Relaxed structures from a DFT study of an adlayer of Cp on Mo/N-terminated β-Mo2N(001)

They can include metastable forms and reference structures, such as a clean host or a free molecule. Learned potentials proposed many of the starting structures, and made any amorphous part.

A slab (C25H25Mo108N54), relaxed in rev-vdW-DF2 with the first 108 atoms held:
212
Lattice="12.7318 0 0 0 12.7318 0 0 0 27.5" pbc="T T F"
Mo 2.132 0 6
Mo 6.376 0 6
Mo 10.62 0 6
Mo 2.132 4.244 6
Mo 6.376 4.244 6
Mo 10.62 4.244 6
Mo 2.132 8.488 6
Mo 6.376 8.488 6
Mo 10.62 8.488 6
N 0.01 0 6.094
N 4.254 0 6.094
N 8.498 0 6.094
N 0.01 4.244 6.094
N 4.254 4.244 6.094
N 8.498 4.244 6.094
N 0.01 8.488 6.094
N 4.254 8.488 6.094
N 8.498 8.488 6.094
Mo 0.01 2.122 6.189
Mo 4.254 2.122 6.189
Mo 8.498 2.122 6.189
Mo 0.01 6.366 6.189
Mo 4.254 6.366 6.189
Mo 8.498 6.366 6.189
Mo 0.01 10.61 6.189
Mo 4.254 10.61 6.189
Mo 8.498 10.61 6.189
Mo 2.132 2.122 7.997
Mo 6.376 2.122 7.997
Mo 10.62 2.122 7.997
Mo 2.132 6.366 7.997
Mo 6.376 6.366 7.997
Mo 10.62 6.366 7.997
Mo 2.132 10.61 7.997
Mo 6.376 10.61 7.997
Mo 10.62 10.61 7.997
N 2.132 0 8.091
N 6.376 0 8.091
N 10.62 0 8.091
N 2.132 4.244 8.091
N 6.376 4.244 8.091
N 10.62 4.244 8.091
N 2.132 8.488 8.091
N 6.376 8.488 8.091
N 10.62 8.488 8.091
Mo 0.01 0 8.185
Mo 4.254 0 8.185
Mo 8.498 0 8.185
Mo 0.01 4.244 8.185
Mo 4.254 4.244 8.185
Mo 8.498 4.244 8.185
Mo 0.01 8.488 8.185
Mo 4.254 8.488 8.185
Mo 8.498 8.488 8.185
Mo 0.01 2.122 9.993
Mo 4.254 2.122 9.993
Mo 8.498 2.122 9.993
Mo 0.01 6.366 9.993
Mo 4.254 6.366 9.993
Mo 8.498 6.366 9.993
Mo 0.01 10.61 9.993
Mo 4.254 10.61 9.993
Mo 8.498 10.61 9.993
N 2.132 2.122 10.088
N 6.376 2.122 10.088
N 10.62 2.122 10.088
N 2.132 6.366 10.088
N 6.376 6.366 10.088
N 10.62 6.366 10.088
N 2.132 10.61 10.088
N 6.376 10.61 10.088
N 10.62 10.61 10.088
Mo 2.132 0 10.182
Mo 6.376 0 10.182
Mo 10.62 0 10.182
Mo 2.132 4.244 10.182
Mo 6.376 4.244 10.182
Mo 10.62 4.244 10.182
Mo 2.132 8.488 10.182
Mo 6.376 8.488 10.182
Mo 10.62 8.488 10.182
Mo 0.01 0 11.99
Mo 4.254 0 11.99
Mo 8.498 0 11.99
Mo 0.01 4.244 11.99
Mo 4.254 4.244 11.99
Mo 8.498 4.244 11.99
Mo 0.01 8.488 11.99
Mo 4.254 8.488 11.99
Mo 8.498 8.488 11.99
N 0.01 2.122 12.084
N 4.254 2.122 12.084
N 8.498 2.122 12.084
N 0.01 6.366 12.084
N 4.254 6.366 12.084
N 8.498 6.366 12.084
N 0.01 10.61 12.084
N 4.254 10.61 12.084
N 8.498 10.61 12.084
Mo 2.132 2.122 12.178
Mo 6.376 2.122 12.178
Mo 10.62 2.122 12.178
Mo 2.132 6.366 12.178
Mo 6.376 6.366 12.178
Mo 10.62 6.366 12.178
Mo 2.132 10.61 12.178
Mo 6.376 10.61 12.178
Mo 10.62 10.61 12.178
N 0.003 0.004 14.029
N 8.501 0.022 14.036
N 0.01 4.235 14.011
N 4.245 4.248 14.041
N 8.483 4.258 14.04
N 0.008 8.509 14.042
N 8.506 8.489 14.044
Mo 10.627 8.503 14.02
N 4.258 12.703 14.01
Mo 10.627 4.214 14.105
Mo 2.137 4.276 14.104
N 4.243 8.47 14.058
Mo 2.131 12.703 14.109
Mo 6.375 12.722 14.099
Mo 10.634 0.06 14.163
Mo 4.244 2.124 14.232
Mo 12.705 2.116 14.248
Mo 6.367 4.256 14.171
Mo 0.019 6.38 14.225
Mo 2.094 8.504 14.192
Mo 6.397 8.478 14.159
Mo 4.247 10.596 14.249
Mo 8.55 2.144 14.257
Mo 4.299 6.344 14.267
Mo 8.422 6.367 14.263
Mo 0.053 10.612 14.265
Mo 8.514 10.595 14.255
Mo 10.679 6.396 15.927
Mo 4.256 0.071 16.029
Mo 2.222 2.142 15.956
Mo 6.276 2.086 16.046
Mo 10.568 2.149 16.031
Mo 0.023 4.34 16.028
Mo 6.346 6.344 15.989
Mo 4.246 8.458 16.036
Mo 6.478 10.592 16.04
Mo 10.499 10.595 15.964
Mo 4.318 4.107 16.134
Mo 8.556 4.239 16.104
Mo 2.053 6.382 16.1
Mo 0.048 8.343 16.124
Mo 8.392 8.446 16.109
N 10.584 8.515 16.081
Mo 2.085 10.658 16.067
Mo 0.029 12.674 16.111
Mo 8.546 12.665 16.064
N 2.148 0.042 16.189
N 2.166 4.261 16.175
N 10.655 4.273 16.187
N 6.403 12.7 16.186
N 10.664 0.021 16.286
N 6.447 4.258 16.285
N 6.288 8.424 16.301
N 2.165 8.536 16.314
C 0.423 5.766 17.747
C 12.103 6.808 17.744
C 4.641 1.464 17.774
C 3.646 2.55 17.794
C 8.336 11.374 17.867
H 2.567 2.317 18.038
H 11.029 6.513 17.971
C 9.544 10.503 18.035
H 12.326 10.574 18.005
H 4.328 0.422 18.097
H 0.154 4.713 18.08
C 0.403 11.285 18.138
H 7.94 2.698 18.171
C 7.118 10.604 18.22
H 8.391 12.445 18.238
C 8.922 3.139 18.285
C 5.85 1.979 18.414
C 10.144 2.343 18.358
C 1.581 6.339 18.445
C 8.983 9.186 18.413
C 1.778 10.896 18.404
H 10.106 1.257 18.486
C 4.267 3.686 18.481
C 12.629 7.953 18.493
C 7.604 9.271 18.547
H 2.079 9.862 18.566
C 0.227 12.637 18.568
H 9.575 8.331 18.745
H 10.343 10.905 18.683
H 11.992 0.366 18.761
H 6.635 1.344 18.825
H 6.291 11.048 18.784
C 5.566 3.288 18.869
C 9.182 4.399 18.872
H 3.744 4.533 18.915
H 2.395 5.761 18.874
C 1.192 7.603 18.939
H 6.962 8.461 18.897
H 12.029 8.754 18.922
H 8.451 5.191 19.036
C 11.095 3.157 19.06
C 2.367 11.998 19.12
C 1.458 0.303 19.204
H 12.098 2.834 19.343
C 10.526 4.395 19.344
H 6.263 3.917 19.424
H 1.81 8.217 19.594
H 3.369 11.988 19.551
H 1.622 1.258 19.703
H 11.021 5.22 19.855

A slab (C25H25Mo108N54), relaxed in rev-vdW-DF2 with the first 108 atoms held:
212
Lattice="12.7318 0 0 0 12.7318 0 0 0 27.5" pbc="T T F"
Mo 2.132 0 6
Mo 6.376 0 6
Mo 10.62 0 6
Mo 2.132 4.244 6
Mo 6.376 4.244 6
Mo 10.62 4.244 6
Mo 2.132 8.488 6
Mo 6.376 8.488 6
Mo 10.62 8.488 6
N 0.01 0 6.094
N 4.254 0 6.094
N 8.498 0 6.094
N 0.01 4.244 6.094
N 4.254 4.244 6.094
N 8.498 4.244 6.094
N 0.01 8.488 6.094
N 4.254 8.488 6.094
N 8.498 8.488 6.094
Mo 0.01 2.122 6.189
Mo 4.254 2.122 6.189
Mo 8.498 2.122 6.189
Mo 0.01 6.366 6.189
Mo 4.254 6.366 6.189
Mo 8.498 6.366 6.189
Mo 0.01 10.61 6.189
Mo 4.254 10.61 6.189
Mo 8.498 10.61 6.189
Mo 2.132 2.122 7.997
Mo 6.376 2.122 7.997
Mo 10.62 2.122 7.997
Mo 2.132 6.366 7.997
Mo 6.376 6.366 7.997
Mo 10.62 6.366 7.997
Mo 2.132 10.61 7.997
Mo 6.376 10.61 7.997
Mo 10.62 10.61 7.997
N 2.132 0 8.091
N 6.376 0 8.091
N 10.62 0 8.091
N 2.132 4.244 8.091
N 6.376 4.244 8.091
N 10.62 4.244 8.091
N 2.132 8.488 8.091
N 6.376 8.488 8.091
N 10.62 8.488 8.091
Mo 0.01 0 8.185
Mo 4.254 0 8.185
Mo 8.498 0 8.185
Mo 0.01 4.244 8.185
Mo 4.254 4.244 8.185
Mo 8.498 4.244 8.185
Mo 0.01 8.488 8.185
Mo 4.254 8.488 8.185
Mo 8.498 8.488 8.185
Mo 0.01 2.122 9.993
Mo 4.254 2.122 9.993
Mo 8.498 2.122 9.993
Mo 0.01 6.366 9.993
Mo 4.254 6.366 9.993
Mo 8.498 6.366 9.993
Mo 0.01 10.61 9.993
Mo 4.254 10.61 9.993
Mo 8.498 10.61 9.993
N 2.132 2.122 10.088
N 6.376 2.122 10.088
N 10.62 2.122 10.088
N 2.132 6.366 10.088
N 6.376 6.366 10.088
N 10.62 6.366 10.088
N 2.132 10.61 10.088
N 6.376 10.61 10.088
N 10.62 10.61 10.088
Mo 2.132 0 10.182
Mo 6.376 0 10.182
Mo 10.62 0 10.182
Mo 2.132 4.244 10.182
Mo 6.376 4.244 10.182
Mo 10.62 4.244 10.182
Mo 2.132 8.488 10.182
Mo 6.376 8.488 10.182
Mo 10.62 8.488 10.182
Mo 0.01 0 11.99
Mo 4.254 0 11.99
Mo 8.498 0 11.99
Mo 0.01 4.244 11.99
Mo 4.254 4.244 11.99
Mo 8.498 4.244 11.99
Mo 0.01 8.488 11.99
Mo 4.254 8.488 11.99
Mo 8.498 8.488 11.99
N 0.01 2.122 12.084
N 4.254 2.122 12.084
N 8.498 2.122 12.084
N 0.01 6.366 12.084
N 4.254 6.366 12.084
N 8.498 6.366 12.084
N 0.01 10.61 12.084
N 4.254 10.61 12.084
N 8.498 10.61 12.084
Mo 2.132 2.122 12.178
Mo 6.376 2.122 12.178
Mo 10.62 2.122 12.178
Mo 2.132 6.366 12.178
Mo 6.376 6.366 12.178
Mo 10.62 6.366 12.178
Mo 2.132 10.61 12.178
Mo 6.376 10.61 12.178
Mo 10.62 10.61 12.178
N 0 0 14.034
N 8.499 0.026 14.034
N 0.013 4.234 14.009
N 4.247 4.253 14.043
N 8.485 4.252 14.039
N 0.006 8.508 14.045
N 8.508 8.483 14.045
Mo 10.623 8.488 14.008
N 4.259 12.707 14.008
Mo 10.628 4.2 14.107
Mo 2.137 4.275 14.094
N 4.248 8.477 14.06
Mo 2.131 12.697 14.11
Mo 6.373 12.713 14.098
Mo 10.627 0.051 14.189
Mo 4.242 2.129 14.23
Mo 12.701 2.111 14.245
Mo 6.368 4.26 14.178
Mo 0.003 6.378 14.223
Mo 2.095 8.511 14.196
Mo 6.41 8.485 14.17
Mo 4.227 10.601 14.242
Mo 8.516 10.598 14.236
Mo 8.547 2.129 14.267
Mo 4.318 6.35 14.263
Mo 8.428 6.366 14.261
Mo 0.064 10.609 14.269
Mo 10.697 6.382 15.923
Mo 10.521 10.58 15.941
Mo 4.238 0.082 16.026
Mo 2.22 2.149 15.952
Mo 6.27 2.098 16.048
Mo 10.574 2.149 16.041
Mo 0.025 4.334 16.025
Mo 6.354 6.356 15.991
Mo 4.254 8.466 16.036
Mo 4.327 4.115 16.134
Mo 8.555 4.229 16.102
Mo 2.058 6.379 16.101
Mo 0.075 8.341 16.127
N 10.612 8.486 16.07
Mo 8.408 8.587 16.129
Mo 6.452 10.602 16.073
Mo 2.084 10.659 16.068
Mo 8.53 12.621 16.055
Mo 0.02 12.672 16.117
N 2.131 0.044 16.191
N 2.17 4.263 16.163
N 10.657 4.259 16.189
N 6.383 12.719 16.176
N 6.453 4.268 16.294
N 6.309 8.434 16.306
N 2.187 8.537 16.321
N 10.644 12.726 16.311
C 0.431 5.757 17.742
C 12.11 6.798 17.733
C 4.631 1.471 17.768
C 3.64 2.56 17.791
C 9.12 10.143 17.803
C 8.095 11.209 17.797
H 2.56 2.329 18.032
H 11.036 6.501 17.963
H 12.327 10.583 18.037
H 4.312 0.431 18.091
H 0.164 4.703 18.079
H 10.185 10.407 18.065
H 7.932 2.7 18.173
C 0.403 11.297 18.159
H 8.371 12.255 18.155
C 8.913 3.143 18.283
C 5.844 1.982 18.409
C 10.135 2.348 18.364
C 1.585 6.336 18.443
C 6.885 10.63 18.402
C 1.778 10.905 18.415
H 10.094 1.26 18.485
C 4.263 3.691 18.486
C 12.628 7.947 18.484
C 8.535 8.974 18.471
H 2.079 9.87 18.573
C 0.232 12.649 18.585
H 11.998 0.383 18.778
H 6.627 1.343 18.82
C 7.213 9.32 18.831
H 6.048 11.205 18.802
C 5.561 3.289 18.872
C 9.172 4.406 18.864
H 3.744 4.541 18.919
H 2.4 5.762 18.877
C 1.192 7.6 18.934
H 9.09 8.131 18.883
H 12.018 8.733 18.927
H 8.439 5.198 19.023
C 11.085 3.163 19.066
C 2.374 12.008 19.124
C 1.467 0.316 19.21
C 10.515 4.404 19.34
H 6.52 8.649 19.341
H 12.087 2.841 19.353
H 6.26 3.916 19.426
H 3.378 11.997 19.548
H 1.806 8.217 19.589
H 1.636 1.272 19.705
H 11.009 5.231 19.851

A slab (C30H30Mo108N54), relaxed in rev-vdW-DF2 with the first 108 atoms held:
222
Lattice="12.7318 0 0 0 12.7318 0 0 0 27.5" pbc="T T F"
Mo 2.132 0 6
Mo 6.376 0 6
Mo 10.62 0 6
Mo 2.132 4.244 6
Mo 6.376 4.244 6
Mo 10.62 4.244 6
Mo 2.132 8.488 6
Mo 6.376 8.488 6
Mo 10.62 8.488 6
N 0.01 0 6.094
N 4.254 0 6.094
N 8.498 0 6.094
N 0.01 4.244 6.094
N 4.254 4.244 6.094
N 8.498 4.244 6.094
N 0.01 8.488 6.094
N 4.254 8.488 6.094
N 8.498 8.488 6.094
Mo 0.01 2.122 6.189
Mo 4.254 2.122 6.189
Mo 8.498 2.122 6.189
Mo 0.01 6.366 6.189
Mo 4.254 6.366 6.189
Mo 8.498 6.366 6.189
Mo 0.01 10.61 6.189
Mo 4.254 10.61 6.189
Mo 8.498 10.61 6.189
Mo 2.132 2.122 7.997
Mo 6.376 2.122 7.997
Mo 10.62 2.122 7.997
Mo 2.132 6.366 7.997
Mo 6.376 6.366 7.997
Mo 10.62 6.366 7.997
Mo 2.132 10.61 7.997
Mo 6.376 10.61 7.997
Mo 10.62 10.61 7.997
N 2.132 0 8.091
N 6.376 0 8.091
N 10.62 0 8.091
N 2.132 4.244 8.091
N 6.376 4.244 8.091
N 10.62 4.244 8.091
N 2.132 8.488 8.091
N 6.376 8.488 8.091
N 10.62 8.488 8.091
Mo 0.01 0 8.185
Mo 4.254 0 8.185
Mo 8.498 0 8.185
Mo 0.01 4.244 8.185
Mo 4.254 4.244 8.185
Mo 8.498 4.244 8.185
Mo 0.01 8.488 8.185
Mo 4.254 8.488 8.185
Mo 8.498 8.488 8.185
Mo 0.01 2.122 9.993
Mo 4.254 2.122 9.993
Mo 8.498 2.122 9.993
Mo 0.01 6.366 9.993
Mo 4.254 6.366 9.993
Mo 8.498 6.366 9.993
Mo 0.01 10.61 9.993
Mo 4.254 10.61 9.993
Mo 8.498 10.61 9.993
N 2.132 2.122 10.088
N 6.376 2.122 10.088
N 10.62 2.122 10.088
N 2.132 6.366 10.088
N 6.376 6.366 10.088
N 10.62 6.366 10.088
N 2.132 10.61 10.088
N 6.376 10.61 10.088
N 10.62 10.61 10.088
Mo 2.132 0 10.182
Mo 6.376 0 10.182
Mo 10.62 0 10.182
Mo 2.132 4.244 10.182
Mo 6.376 4.244 10.182
Mo 10.62 4.244 10.182
Mo 2.132 8.488 10.182
Mo 6.376 8.488 10.182
Mo 10.62 8.488 10.182
Mo 0.01 0 11.99
Mo 4.254 0 11.99
Mo 8.498 0 11.99
Mo 0.01 4.244 11.99
Mo 4.254 4.244 11.99
Mo 8.498 4.244 11.99
Mo 0.01 8.488 11.99
Mo 4.254 8.488 11.99
Mo 8.498 8.488 11.99
N 0.01 2.122 12.084
N 4.254 2.122 12.084
N 8.498 2.122 12.084
N 0.01 6.366 12.084
N 4.254 6.366 12.084
N 8.498 6.366 12.084
N 0.01 10.61 12.084
N 4.254 10.61 12.084
N 8.498 10.61 12.084
Mo 2.132 2.122 12.178
Mo 6.376 2.122 12.178
Mo 10.62 2.122 12.178
Mo 2.132 6.366 12.178
Mo 6.376 6.366 12.178
Mo 10.62 6.366 12.178
Mo 2.132 10.61 12.178
Mo 6.376 10.61 12.178
Mo 10.62 10.61 12.178
N 4.255 0.019 14.043
N 4.237 4.233 14.041
N 8.503 4.229 14.007
N 0.011 4.263 14.043
N 4.259 8.473 14.007
N 8.499 8.507 14.043
N 12.724 8.477 14.041
N 0.015 12.717 14.007
N 8.481 12.721 14.041
Mo 2.14 0.015 14.077
Mo 6.38 4.216 14.107
Mo 10.628 4.259 14.076
Mo 2.136 8.46 14.107
Mo 6.384 8.502 14.077
Mo 10.623 12.703 14.107
Mo 6.368 0.026 14.205
Mo 0.004 2.132 14.227
Mo 8.457 2.101 14.237
Mo 2.124 4.27 14.205
Mo 4.213 6.345 14.237
Mo 8.492 6.376 14.227
Mo 10.612 8.514 14.205
Mo 4.248 10.62 14.227
Mo 12.701 10.589 14.237
Mo 4.296 2.117 14.285
Mo 0.052 6.361 14.285
Mo 8.539 10.605 14.285
Mo 10.692 2.142 15.94
Mo 6.447 6.386 15.94
Mo 2.203 10.63 15.94
Mo 0.005 0.066 16.02
Mo 8.493 4.31 16.019
Mo 4.249 8.554 16.02
N 2.152 0.009 16.144
Mo 2.03 2.111 16.057
Mo 6.332 2.162 16.053
Mo 0.065 4.093 16.131
Mo 4.305 4.202 16.112
N 10.64 4.253 16.144
Mo 2.088 6.406 16.053
Mo 10.518 6.355 16.058
Mo 8.554 8.337 16.131
Mo 0.062 8.445 16.112
N 6.396 8.497 16.144
Mo 6.274 10.599 16.058
Mo 10.575 10.65 16.054
Mo 4.309 12.581 16.131
Mo 8.549 12.688 16.113
N 10.645 0.032 16.188
N 6.401 4.275 16.188
N 2.157 8.519 16.188
N 6.44 0.032 16.306
N 2.197 4.275 16.307
N 10.685 8.52 16.307
C 0.361 1.46 17.743
C 8.849 5.704 17.743
C 4.606 9.948 17.743
C 12.109 2.559 17.759
C 7.866 6.803 17.759
C 3.622 11.047 17.759
H 11.023 2.337 17.996
H 6.779 6.58 17.997
H 2.535 10.824 17.996
H 0.034 0.425 18.078
H 3.789 2.398 18.09
H 8.523 4.669 18.078
H 12.277 6.645 18.092
H 4.279 8.913 18.078
H 8.04 10.867 18.085
C 4.691 2.982 18.217
C 0.448 7.228 18.219
C 8.938 11.459 18.213
C 1.559 1.957 18.418
C 6.01 2.387 18.383
C 10.047 6.201 18.418
C 1.766 6.631 18.383
C 5.803 10.445 18.418
C 10.26 10.875 18.385
H 6.134 1.313 18.514
C 12.727 3.675 18.487
H 1.89 5.557 18.513
C 8.483 7.919 18.486
H 10.392 9.802 18.519
C 4.239 12.163 18.487
C 8.971 0.055 18.716
C 4.737 4.306 18.726
C 0.496 8.552 18.729
H 3.721 0.269 18.943
H 8.111 0.703 18.87
H 2.307 1.303 18.857
C 1.272 3.244 18.914
H 12.21 4.514 18.942
H 3.883 4.964 18.879
H 10.795 5.548 18.857
C 9.76 7.488 18.914
H 7.965 8.757 18.943
H 12.376 9.211 18.882
H 6.55 9.792 18.858
C 5.515 11.732 18.915
C 6.788 3.353 19.107
C 2.546 7.596 19.107
C 11.028 11.85 19.109
C 10.27 0.265 19.284
C 6.038 4.506 19.289
C 1.798 8.75 19.29
H 7.8 3.182 19.477
H 3.559 7.423 19.476
H 12.04 11.687 19.484
H 1.944 3.817 19.552
H 10.432 8.061 19.552
H 6.187 12.305 19.554
H 10.592 1.17 19.799
H 6.37 5.407 19.805
H 2.131 9.65 19.806

A slab (C30H30Mo108N54), relaxed in rev-vdW-DF2 with the first 108 atoms held:
222
Lattice="12.7318 0 0 0 12.7318 0 0 0 27.5" pbc="T T F"
Mo 2.132 0 6
Mo 6.376 0 6
Mo 10.62 0 6
Mo 2.132 4.244 6
Mo 6.376 4.244 6
Mo 10.62 4.244 6
Mo 2.132 8.488 6
Mo 6.376 8.488 6
Mo 10.62 8.488 6
N 0.01 0 6.094
N 4.254 0 6.094
N 8.498 0 6.094
N 0.01 4.244 6.094
N 4.254 4.244 6.094
N 8.498 4.244 6.094
N 0.01 8.488 6.094
N 4.254 8.488 6.094
N 8.498 8.488 6.094
Mo 0.01 2.122 6.189
Mo 4.254 2.122 6.189
Mo 8.498 2.122 6.189
Mo 0.01 6.366 6.189
Mo 4.254 6.366 6.189
Mo 8.498 6.366 6.189
Mo 0.01 10.61 6.189
Mo 4.254 10.61 6.189
Mo 8.498 10.61 6.189
Mo 2.132 2.122 7.997
Mo 6.376 2.122 7.997
Mo 10.62 2.122 7.997
Mo 2.132 6.366 7.997
Mo 6.376 6.366 7.997
Mo 10.62 6.366 7.997
Mo 2.132 10.61 7.997
Mo 6.376 10.61 7.997
Mo 10.62 10.61 7.997
N 2.132 0 8.091
N 6.376 0 8.091
N 10.62 0 8.091
N 2.132 4.244 8.091
N 6.376 4.244 8.091
N 10.62 4.244 8.091
N 2.132 8.488 8.091
N 6.376 8.488 8.091
N 10.62 8.488 8.091
Mo 0.01 0 8.185
Mo 4.254 0 8.185
Mo 8.498 0 8.185
Mo 0.01 4.244 8.185
Mo 4.254 4.244 8.185
Mo 8.498 4.244 8.185
Mo 0.01 8.488 8.185
Mo 4.254 8.488 8.185
Mo 8.498 8.488 8.185
Mo 0.01 2.122 9.993
Mo 4.254 2.122 9.993
Mo 8.498 2.122 9.993
Mo 0.01 6.366 9.993
Mo 4.254 6.366 9.993
Mo 8.498 6.366 9.993
Mo 0.01 10.61 9.993
Mo 4.254 10.61 9.993
Mo 8.498 10.61 9.993
N 2.132 2.122 10.088
N 6.376 2.122 10.088
N 10.62 2.122 10.088
N 2.132 6.366 10.088
N 6.376 6.366 10.088
N 10.62 6.366 10.088
N 2.132 10.61 10.088
N 6.376 10.61 10.088
N 10.62 10.61 10.088
Mo 2.132 0 10.182
Mo 6.376 0 10.182
Mo 10.62 0 10.182
Mo 2.132 4.244 10.182
Mo 6.376 4.244 10.182
Mo 10.62 4.244 10.182
Mo 2.132 8.488 10.182
Mo 6.376 8.488 10.182
Mo 10.62 8.488 10.182
Mo 0.01 0 11.99
Mo 4.254 0 11.99
Mo 8.498 0 11.99
Mo 0.01 4.244 11.99
Mo 4.254 4.244 11.99
Mo 8.498 4.244 11.99
Mo 0.01 8.488 11.99
Mo 4.254 8.488 11.99
Mo 8.498 8.488 11.99
N 0.01 2.122 12.084
N 4.254 2.122 12.084
N 8.498 2.122 12.084
N 0.01 6.366 12.084
N 4.254 6.366 12.084
N 8.498 6.366 12.084
N 0.01 10.61 12.084
N 4.254 10.61 12.084
N 8.498 10.61 12.084
Mo 2.132 2.122 12.178
Mo 6.376 2.122 12.178
Mo 10.62 2.122 12.178
Mo 2.132 6.366 12.178
Mo 6.376 6.366 12.178
Mo 10.62 6.366 12.178
Mo 2.132 10.61 12.178
Mo 6.376 10.61 12.178
Mo 10.62 10.61 12.178
N 4.255 0.018 14.043
N 4.237 4.232 14.042
N 8.504 4.228 14.007
N 0.011 4.262 14.043
N 4.26 8.472 14.007
N 8.499 8.506 14.043
N 12.725 8.476 14.042
N 0.015 12.716 14.007
N 8.481 12.72 14.041
Mo 2.14 0.014 14.076
Mo 6.38 4.215 14.107
Mo 10.628 4.258 14.076
Mo 2.136 8.459 14.107
Mo 6.384 8.502 14.076
Mo 10.624 12.703 14.107
Mo 6.368 0.025 14.205
Mo 0.005 2.132 14.227
Mo 8.458 2.1 14.237
Mo 2.124 4.269 14.206
Mo 4.214 6.344 14.237
Mo 8.493 6.375 14.227
Mo 10.612 8.513 14.205
Mo 4.249 10.619 14.227
Mo 12.702 10.588 14.237
Mo 4.295 2.116 14.285
Mo 0.052 6.36 14.285
Mo 8.539 10.604 14.285
Mo 10.692 2.142 15.94
Mo 6.448 6.385 15.94
Mo 2.204 10.63 15.94
Mo 0.005 0.065 16.019
Mo 8.493 4.309 16.019
Mo 4.249 8.553 16.019
N 2.152 0.008 16.143
Mo 2.03 2.11 16.058
Mo 6.333 2.161 16.053
Mo 0.066 4.092 16.132
Mo 4.306 4.2 16.112
N 10.64 4.252 16.143
Mo 2.089 6.405 16.053
Mo 10.518 6.354 16.058
Mo 8.554 8.335 16.132
Mo 0.062 8.444 16.112
N 6.396 8.496 16.144
Mo 6.274 10.598 16.057
Mo 10.577 10.649 16.053
Mo 4.311 12.579 16.132
Mo 8.55 12.688 16.112
N 10.645 0.03 16.188
N 6.401 4.274 16.189
N 2.157 8.518 16.189
N 6.441 0.03 16.307
N 2.197 4.274 16.307
N 10.685 8.518 16.307
C 0.361 1.458 17.744
C 8.849 5.701 17.744
C 4.606 9.946 17.743
C 12.11 2.558 17.76
C 7.866 6.801 17.76
C 3.623 11.046 17.76
H 11.023 2.337 17.997
H 6.779 6.581 17.997
H 2.536 10.826 17.996
H 0.033 0.423 18.078
H 3.79 2.402 18.094
H 8.521 4.666 18.078
H 12.277 6.651 18.096
H 4.278 8.911 18.078
H 8.034 10.888 18.094
C 4.695 2.983 18.22
C 0.451 7.231 18.221
C 8.939 11.47 18.219
C 1.559 1.953 18.419
C 6.012 2.383 18.381
C 10.047 6.197 18.418
C 1.767 6.629 18.382
C 5.803 10.441 18.419
C 10.256 10.871 18.382
H 6.133 1.308 18.509
C 12.729 3.673 18.487
H 1.887 5.554 18.509
C 8.486 7.917 18.486
H 10.377 9.797 18.509
C 4.242 12.161 18.487
C 8.988 0.061 18.731
C 4.745 4.306 18.733
C 0.504 8.553 18.735
H 3.726 0.269 18.943
H 8.136 0.72 18.886
H 2.307 1.299 18.855
C 1.274 3.241 18.914
H 12.213 4.513 18.943
H 3.894 4.966 18.888
H 10.795 5.542 18.855
C 9.762 7.484 18.913
H 7.969 8.756 18.943
H 12.386 9.215 18.89
H 6.551 9.787 18.855
C 5.518 11.728 18.914
C 6.795 3.345 19.106
C 2.552 7.589 19.106
C 11.038 11.834 19.106
C 10.291 0.256 19.292
C 6.048 4.5 19.293
C 1.808 8.745 19.295
H 7.807 3.171 19.474
H 3.565 7.413 19.473
H 12.05 11.661 19.474
H 1.947 3.813 19.551
H 10.435 8.057 19.55
H 6.191 12.301 19.552
H 10.626 1.156 19.809
H 6.384 5.399 19.81
H 2.146 9.643 19.811
